Relaxed structures from a DFT study of the reaction HCOOH* → COOH* + H* on Mo(110) precovered with 1.7 PhEt per nm²

They can include metastable forms and reference structures, such as a clean host or a free molecule. Learned potentials proposed many of the starting structures, and made any amorphous part.

A slab (C24H30Mo100), relaxed in rev-vdW-DF2 with the first 50 atoms held:
154
Lattice="13.6343 0 0 -4.5448 12.8545 0 0 0 25" pbc="T T F"
Mo 0 0 6
Mo 2.727 0 6
Mo 5.454 0 6
Mo 8.181 0 6
Mo 10.907 0 6
Mo -0.909 2.571 6
Mo 1.818 2.571 6
Mo 4.545 2.571 6
Mo 7.272 2.571 6
Mo 9.998 2.571 6
Mo -1.818 5.142 6
Mo 0.909 5.142 6
Mo 3.636 5.142 6
Mo 6.363 5.142 6
Mo 9.089 5.142 6
Mo -2.727 7.713 6
Mo 0 7.713 6
Mo 2.727 7.713 6
Mo 5.454 7.713 6
Mo 8.181 7.713 6
Mo -3.636 10.284 6
Mo -0.909 10.284 6
Mo 1.818 10.284 6
Mo 4.545 10.284 6
Mo 7.272 10.284 6
Mo 0.909 1.286 8.226
Mo 3.636 1.286 8.226
Mo 6.363 1.286 8.226
Mo 9.089 1.286 8.226
Mo 11.816 1.286 8.226
Mo 0 3.856 8.226
Mo 2.727 3.856 8.226
Mo 5.454 3.856 8.226
Mo 8.181 3.856 8.226
Mo 10.907 3.856 8.226
Mo -0.909 6.427 8.226
Mo 1.818 6.427 8.226
Mo 4.545 6.427 8.226
Mo 7.272 6.427 8.226
Mo 9.999 6.427 8.226
Mo -1.818 8.998 8.226
Mo 0.909 8.998 8.226
Mo 3.636 8.998 8.226
Mo 6.363 8.998 8.226
Mo 9.089 8.998 8.226
Mo -2.727 11.569 8.226
Mo 0 11.569 8.226
Mo 2.727 11.569 8.226
Mo 5.454 11.569 8.226
Mo 8.181 11.569 8.226
Mo 8.2 0.004 10.449
Mo 1.825 2.569 10.434
Mo 7.268 2.557 10.449
Mo 9.097 5.136 10.442
Mo -2.712 7.719 10.447
Mo 0.003 7.697 10.45
Mo 1.823 10.278 10.434
Mo 7.275 10.269 10.441
Mo 9.092 12.843 10.439
Mo 2.714 0.014 10.455
Mo 4.55 2.563 10.459
Mo 9.979 2.572 10.453
Mo 12.721 2.572 10.476
Mo 0.917 5.136 10.467
Mo 3.644 5.137 10.452
Mo 6.375 5.138 10.461
Mo -1.821 5.156 10.457
Mo 2.71 7.712 10.456
Mo 5.435 7.729 10.457
Mo 8.199 7.704 10.47
Mo -0.914 10.285 10.478
Mo 4.543 10.3 10.458
Mo 9.987 10.283 10.461
Mo 0.922 12.847 10.461
Mo 6.375 12.839 10.47
Mo 3.659 1.28 12.592
Mo 6.363 1.297 12.581
Mo 9.098 1.274 12.579
Mo 11.8 1.306 12.578
Mo 2.739 3.849 12.583
Mo 0.036 3.864 12.577
Mo 5.446 3.85 12.589
Mo -0.893 6.42 12.587
Mo 1.854 6.414 12.59
Mo 4.566 6.387 12.597
Mo 7.218 6.449 12.6
Mo -1.814 8.973 12.566
Mo 6.387 8.986 12.577
Mo 9.107 8.985 12.586
Mo 5.473 11.542 12.588
Mo -0.011 11.594 12.587
Mo 0.922 1.271 12.691
Mo 10.949 3.834 12.749
Mo 8.194 3.859 12.682
Mo 9.995 6.406 12.694
Mo 0.94 8.988 12.688
Mo 3.667 8.976 12.739
Mo 2.735 11.558 12.675
Mo 8.205 11.566 12.691
Mo -2.695 11.536 12.754
C 13.014 0.603 14.59
C 8.39 5.603 14.579
C 1.173 10.777 14.623
C 1.818 0.353 14.841
H 12.133 1.236 14.844
C 10.836 5.411 14.834
H 7.495 6.222 14.838
C 2.206 8.533 14.841
C 3.635 10.565 14.791
C 0.678 1.235 14.871
C 9.399 3.369 14.88
C 10.724 3.962 14.933
C 8.223 4.18 14.872
C 9.674 6.271 14.862
C 3.554 9.101 14.913
C 1.02 9.345 14.869
C 9.435 11.198 14.919
H 0.295 11.406 14.886
C 2.469 11.406 14.856
C -2.865 11.761 14.946
C 8.275 12.031 14.872
H 4.586 11.008 15.125
H 2.78 0.776 15.167
H 9.309 2.326 15.212
H 0.059 3.277 15.195
H -1.852 5.844 15.191
H 2.112 7.494 15.188
H 7.296 3.812 15.315
H 0.115 8.963 15.347
H 9.322 10.177 15.286
H 7.352 11.693 15.348
H 2.526 12.385 15.337
H 11.518 3.415 15.447
H 8.851 8.162 15.414
H -2.073 11.192 15.44
H 1.757 2.957 15.55
H 4.579 7.317 15.537
H 5.598 8.755 15.487
H 10.614 8.046 15.625
C 0.744 2.528 15.65
C 9.666 7.492 15.754
C 4.588 8.398 15.772
C 0.389 2.345 17.133
C 9.452 7.14 17.233
H -0.631 1.947 17.252
C 4.357 8.615 17.273
H 8.495 6.613 17.376
H 4.391 9.686 17.527
H 1.083 1.637 17.613
H 10.256 6.485 17.601
H 3.372 8.231 17.578
H 0.447 3.302 17.672
H 9.437 8.047 17.857
H 5.124 8.098 17.869
